Relaxed structures from a DFT study of PO adsorbed on Co(0001)

They can include metastable forms and reference structures, such as a clean host or a free molecule. Learned potentials proposed many of the starting structures, and made any amorphous part.

A slab (Co64OP, net moment 102.5 μB), relaxed in rev-vdW-DF2 with the first 32 atoms held:
66
Lattice="9.913 0 0 -4.9565 8.5849 0 0 0 22.5" pbc="T T F"
Co 0 1.431 6
Co 2.478 1.431 6
Co 4.957 1.431 6
Co 7.435 1.431 6
Co -1.239 3.577 6
Co 1.239 3.577 6
Co 3.717 3.577 6
Co 6.196 3.577 6
Co -2.478 5.723 6
Co 0 5.723 6
Co 2.478 5.723 6
Co 4.957 5.723 6
Co -3.717 7.87 6
Co -1.239 7.87 6
Co 1.239 7.87 6
Co 3.717 7.87 6
Co 1.239 0.715 8.001
Co 3.717 0.715 8.001
Co 6.196 0.715 8.001
Co 8.674 0.715 8.001
Co 0 2.862 8.001
Co 2.478 2.862 8.001
Co 4.957 2.862 8.001
Co 7.435 2.862 8.001
Co -1.239 5.008 8.001
Co 1.239 5.008 8.001
Co 3.717 5.008 8.001
Co 6.196 5.008 8.001
Co -2.478 7.154 8.001
Co 0 7.154 8.001
Co 2.478 7.154 8.001
Co 4.957 7.154 8.001
Co 0.012 1.425 10.031
Co 2.479 1.424 10.031
Co 4.961 1.428 10.039
Co 7.443 1.428 10.04
Co -1.233 3.582 10.031
Co 3.723 3.58 10.031
Co 6.202 3.575 10.036
Co -2.473 5.721 10.048
Co -0.001 5.716 10.031
Co 2.49 5.716 10.031
Co 4.963 5.721 10.047
Co -3.712 7.865 10.047
Co -1.234 7.865 10.036
Co 1.246 7.864 10.04
Co 3.724 7.866 10.036
Co 1.245 3.574 10.055
Co 1.243 0.709 11.989
Co 3.722 0.714 11.976
Co 6.199 0.714 11.975
Co 8.678 0.713 11.976
Co -0.043 2.832 12.011
Co 2.527 2.834 12.012
Co 4.96 2.859 11.976
Co 7.439 2.86 11.976
Co -1.239 5.008 11.99
Co 3.725 5.008 11.989
Co 6.199 5.002 11.984
Co 1.244 5.061 12.011
Co -2.471 7.154 11.984
Co 0.004 7.152 11.976
Co 2.482 7.153 11.976
Co 4.956 7.155 11.983
P 1.242 3.575 13.59
O 1.234 3.579 15.077

A slab (Co64OP, net moment 102.7 μB), relaxed in rev-vdW-DF2 with the first 32 atoms held:
66
Lattice="9.913 0 0 -4.9565 8.5849 0 0 0 22.5" pbc="T T F"
Co 0 1.431 6
Co 2.478 1.431 6
Co 4.957 1.431 6
Co 7.435 1.431 6
Co -1.239 3.577 6
Co 1.239 3.577 6
Co 3.717 3.577 6
Co 6.196 3.577 6
Co -2.478 5.723 6
Co 0 5.723 6
Co 2.478 5.723 6
Co 4.957 5.723 6
Co -3.717 7.87 6
Co -1.239 7.87 6
Co 1.239 7.87 6
Co 3.717 7.87 6
Co 1.239 0.715 8.001
Co 3.717 0.715 8.001
Co 6.196 0.715 8.001
Co 8.674 0.715 8.001
Co 0 2.862 8.001
Co 2.478 2.862 8.001
Co 4.957 2.862 8.001
Co 7.435 2.862 8.001
Co -1.239 5.008 8.001
Co 1.239 5.008 8.001
Co 3.717 5.008 8.001
Co 6.196 5.008 8.001
Co -2.478 7.154 8.001
Co 0 7.154 8.001
Co 2.478 7.154 8.001
Co 4.957 7.154 8.001
Co 0.005 1.428 10.045
Co 2.486 1.427 10.037
Co 4.962 1.427 10.037
Co 7.441 1.429 10.044
Co -1.234 3.573 10.044
Co 1.247 3.574 10.025
Co 3.723 3.575 10.042
Co 6.2 3.575 10.025
Co -2.472 5.721 10.037
Co 0.006 5.721 10.038
Co 2.484 5.72 10.04
Co 4.962 5.719 10.042
Co -3.71 7.865 10.037
Co -1.233 7.866 10.039
Co 1.244 7.866 10.038
Co 3.724 7.864 10.025
Co 1.244 0.713 11.987
Co 3.72 0.714 11.975
Co 6.197 0.713 11.989
Co 8.676 0.68 12.022
Co 0.032 2.877 12.022
Co 2.478 2.858 11.977
Co 4.962 2.859 11.977
Co 7.409 2.876 12.023
Co -1.236 5.008 11.989
Co 1.239 5.005 11.977
Co 3.721 5.006 11.982
Co 6.201 5.005 11.977
Co -2.475 7.152 11.975
Co 0.003 7.152 11.976
Co 2.481 7.156 11.977
Co 4.96 7.156 11.977
P -1.239 2.145 13.629
O -1.226 2.137 15.116

A slab (Co64OP, net moment 102.9 μB), relaxed in rev-vdW-DF2 with the first 32 atoms held:
66
Lattice="9.913 0 0 -4.9565 8.5849 0 0 0 22.5" pbc="T T F"
Co 0 1.431 6
Co 2.478 1.431 6
Co 4.957 1.431 6
Co 7.435 1.431 6
Co -1.239 3.577 6
Co 1.239 3.577 6
Co 3.717 3.577 6
Co 6.196 3.577 6
Co -2.478 5.723 6
Co 0 5.723 6
Co 2.478 5.723 6
Co 4.957 5.723 6
Co -3.717 7.87 6
Co -1.239 7.87 6
Co 1.239 7.87 6
Co 3.717 7.87 6
Co 1.239 0.715 8.001
Co 3.717 0.715 8.001
Co 6.196 0.715 8.001
Co 8.674 0.715 8.001
Co 0 2.862 8.001
Co 2.478 2.862 8.001
Co 4.957 2.862 8.001
Co 7.435 2.862 8.001
Co -1.239 5.008 8.001
Co 1.239 5.008 8.001
Co 3.717 5.008 8.001
Co 6.196 5.008 8.001
Co -2.478 7.154 8.001
Co 0 7.154 8.001
Co 2.478 7.154 8.001
Co 4.957 7.154 8.001
Co -0.005 1.421 10.048
Co 2.485 1.429 10.039
Co 4.965 1.429 10.041
Co 7.454 1.421 10.049
Co -1.232 3.575 10.036
Co 1.245 3.573 10.035
Co 3.724 3.571 10.044
Co 6.203 3.572 10.036
Co -2.472 5.721 10.035
Co 0.009 5.722 10.034
Co 2.492 5.719 10.026
Co 4.958 5.718 10.025
Co -3.711 7.867 10.034
Co -1.232 7.868 10.038
Co 1.249 7.868 10.036
Co 3.724 7.872 10.065
Co 1.262 0.717 11.971
Co 3.722 0.713 11.98
Co 6.182 0.719 11.973
Co 0.012 2.881 11.968
Co 2.482 2.865 11.977
Co 4.962 2.864 11.979
Co 7.43 2.882 11.968
Co -1.234 5.015 11.973
Co 1.242 5.007 11.971
Co 3.722 4.995 11.974
Co 6.202 5.008 11.973
Co 2.427 7.119 12.018
Co 5.017 7.118 12.015
Co -2.469 7.151 11.975
Co 0 7.152 11.974
Co 8.678 0.776 12.072
P 3.723 7.623 13.692
O 8.698 0.581 14.038

A slab (Co64OP, net moment 102.9 μB), relaxed in rev-vdW-DF2 with the first 32 atoms held:
66
Lattice="9.913 0 0 -4.9565 8.5849 0 0 0 22.5" pbc="T T F"
Co 0 1.431 6
Co 2.478 1.431 6
Co 4.957 1.431 6
Co 7.435 1.431 6
Co -1.239 3.577 6
Co 1.239 3.577 6
Co 3.717 3.577 6
Co 6.196 3.577 6
Co -2.478 5.723 6
Co 0 5.723 6
Co 2.478 5.723 6
Co 4.957 5.723 6
Co -3.717 7.87 6
Co -1.239 7.87 6
Co 1.239 7.87 6
Co 3.717 7.87 6
Co 1.239 0.715 8.001
Co 3.717 0.715 8.001
Co 6.196 0.715 8.001
Co 8.674 0.715 8.001
Co 0 2.862 8.001
Co 2.478 2.862 8.001
Co 4.957 2.862 8.001
Co 7.435 2.862 8.001
Co -1.239 5.008 8.001
Co 1.239 5.008 8.001
Co 3.717 5.008 8.001
Co 6.196 5.008 8.001
Co -2.478 7.154 8.001
Co 0 7.154 8.001
Co 2.478 7.154 8.001
Co 4.957 7.154 8.001
Co 0.009 1.423 10.037
Co 2.481 1.422 10.038
Co 7.446 1.42 10.04
Co -1.229 3.574 10.029
Co 1.251 3.577 10.031
Co 3.736 3.558 10.033
Co -2.471 5.723 10.017
Co 0.001 5.726 10.031
Co 2.468 5.742 9.993
Co -1.232 7.874 10.036
Co 1.241 7.878 10.042
Co 4.965 1.449 10.067
Co 6.198 3.563 10.058
Co 4.962 5.717 10.053
Co -3.719 7.854 10.051
Co 3.73 7.852 10.052
Co 3.583 4.983 11.944
Co 1.244 0.695 11.979
Co 3.732 0.735 11.984
Co 6.207 0.719 11.987
Co 8.694 0.688 11.979
Co 0.015 2.848 11.97
Co 2.47 2.844 11.97
Co 7.483 2.827 11.968
Co -1.211 5.003 11.958
Co 1.222 5.005 11.969
Co 6.285 4.998 11.986
Co -2.456 7.163 11.972
Co 0.003 7.162 11.975
Co 2.464 7.159 11.974
Co 4.962 2.909 12.117
Co 4.977 7.129 12.073
O 5.682 4.196 13.69
P 4.698 5.521 13.682
